Relaxed point defects in BGa3As4 (I-42m)

Each is one defect in a periodic cell, named by the atoms that it adds and removes. Nearby atoms may have rearranged, and its site needn't be the most stable one. Unless it was free, the lattice is the bulk crystal's, which may come from another functional.

One interstitial H atom (As24B6Ga18H, charge +1), loosely relaxed in r2SCAN:
49
Lattice="2.727 -8.1811 -5.4169 2.727 8.1811 -5.4169 8.1811 -2.727 5.4169" pbc="T T T"
Ga 5.477 -2.708 -8.115
Ga 8.22 -0.046 -8.059
Ga 5.39 2.756 -8.043
As 3.933 -3.908 -6.657
As 6.976 -1.516 -6.606
As 3.917 1.508 -6.6
Ga 5.768 -5.158 -5.652
B 2.744 -2.709 -5.376
B 8.232 -2.694 -5.389
Ga 5.463 0.013 -5.363
B 8.182 2.725 -5.403
Ga 5.451 5.446 -5.386
H 4.587 -6.235 -4.789
As 12.369 -3.982 -4.138
As 7.058 -3.865 -4.092
As 3.948 -1.503 -4.122
As 9.425 -1.484 -4.137
As 6.993 1.516 -4.142
As 3.936 3.937 -4.141
As 3.713 -7.185 -3.964
Ga 8.205 -5.465 -2.665
Ga 5.453 -2.712 -2.67
Ga 10.902 -2.723 -2.673
Ga 2.702 -0.001 -2.678
Ga 8.189 -0.005 -2.674
Ga 5.486 2.745 -2.713
Ga 10.905 2.725 -2.691
Ga 8.185 5.452 -2.691
As 4.281 1.198 -1.255
As 9.685 -9.697 -1.217
As 6.668 -6.658 -1.222
As 4.247 -4.244 -1.226
As 9.704 -4.239 -1.204
As 1.202 -1.227 -1.213
As 6.671 -1.209 -1.204
As 9.695 1.216 -1.219
As 6.679 4.247 -1.215
Ga 8.196 -8.165 0.03
Ga 8.186 -2.728 0.041
B 5.463 -0.002 0.035
B 10.888 0 0.032
Ga 8.156 2.694 0.025
B 10.83 5.381 0
As 9.709 -6.658 1.267
As 6.665 -4.241 1.271
As 4.239 -1.216 1.262
As 9.692 -1.209 1.284
As 6.662 1.201 1.295
Ga 8.186 -0.019 2.741

One interstitial H atom (As24B6Ga18H, charge -1), loosely relaxed in r2SCAN:
49
Lattice="2.727 -8.1811 -5.4169 2.727 8.1811 -5.4169 8.1811 -2.727 5.4169" pbc="T T T"
Ga 5.498 -2.707 -8.093
As 7.015 -1.458 -6.651
As 3.99 1.563 -6.655
As 3.996 -3.923 -6.625
B 2.766 -2.704 -5.415
B 8.21 -2.682 -5.405
Ga 5.488 0.038 -5.396
B 2.753 2.744 -5.411
Ga 5.487 -5.428 -5.282
As 3.969 -6.941 -4.157
As 12.388 -3.973 -4.11
As 7.025 -3.882 -4.127
As 3.971 -1.48 -4.146
As 9.423 -1.471 -4.141
As 7 1.555 -4.132
As 3.961 3.961 -4.146
Ga 5.481 -8.054 -2.69
Ga 2.856 -5.429 -2.696
Ga 8.218 -5.42 -2.67
Ga 5.484 -2.691 -2.683
Ga 10.936 -2.675 -2.684
Ga 2.756 0.035 -2.678
Ga 8.211 0.035 -2.671
Ga 5.474 2.762 -2.672
As 9.64 -9.674 -1.301
As 1.232 -1.265 -1.305
As 6.722 -6.623 -1.181
As 4.279 -4.181 -1.192
As 9.737 -4.2 -1.218
As 6.692 -1.187 -1.213
As 9.72 1.245 -1.208
As 4.259 1.257 -1.206
H 9.605 4.143 -1.242
As 6.688 4.276 -1.205
B 10.308 4.858 -0.56
Ga 8.231 -8.164 0.031
B 5.491 -5.409 0.032
Ga 2.72 -2.698 0.015
Ga 8.2 -2.714 0.04
B 5.445 0.002 0.009
Ga 8.152 2.708 0.1
As 9.772 -6.684 1.238
As 4.189 -1.167 1.236
As 6.686 -4.214 1.294
As 9.728 -1.191 1.267
As 6.64 1.189 1.296
Ga 8.247 -5.504 2.66
Ga 5.396 -2.659 2.667
Ga 8.221 0.018 2.738

One interstitial H atom (As24B6Ga18H, atomic moments summing to 0.6 μB), loosely relaxed in r2SCAN:
49
Lattice="2.727 -8.1811 -5.4169 2.727 8.1811 -5.4169 8.1811 -2.727 5.4169" pbc="T T T"
Ga 5.473 -2.697 -8.113
Ga 8.207 -0.046 -8.058
Ga 5.391 2.755 -8.048
As 3.951 -3.895 -6.661
As 6.994 -1.526 -6.603
As 3.902 1.525 -6.599
Ga 5.667 -5.263 -5.525
B 2.752 -2.703 -5.407
B 8.244 -2.699 -5.39
Ga 5.471 0.023 -5.391
Ga 5.453 5.448 -5.394
H 4.691 -6.229 -4.626
As 12.347 -4.004 -4.155
As 7 1.532 -4.165
As 7.065 -3.868 -4.13
As 3.949 -1.494 -4.144
As 9.436 -1.473 -4.147
As 3.931 3.941 -4.144
As 3.601 -7.289 -3.828
Ga 8.207 -5.452 -2.696
Ga 5.469 -2.712 -2.706
Ga 10.906 -2.72 -2.681
Ga 2.73 0.005 -2.668
Ga 8.188 0.003 -2.692
Ga 5.487 2.741 -2.722
Ga 10.914 2.73 -2.688
As 4.3 1.219 -1.264
As 9.688 -9.692 -1.212
As 6.682 -6.651 -1.24
As 4.256 -4.233 -1.243
As 9.698 -4.233 -1.214
As 1.202 -1.213 -1.209
As 6.675 -1.214 -1.223
As 9.691 1.214 -1.222
As 6.678 4.248 -1.23
Ga 8.203 -8.151 0.024
B 5.471 -5.446 -0.004
Ga 8.189 -2.721 0.039
B 5.461 -0.002 0.002
B 10.871 0 0.039
Ga 8.138 2.684 0.012
B 10.814 5.377 0.023
As 9.721 -6.647 1.259
As 6.671 -4.238 1.27
As 4.235 -1.206 1.25
As 9.689 -1.207 1.302
As 6.657 1.187 1.273
Ga 5.459 -2.717 2.72
Ga 8.185 0.001 2.752
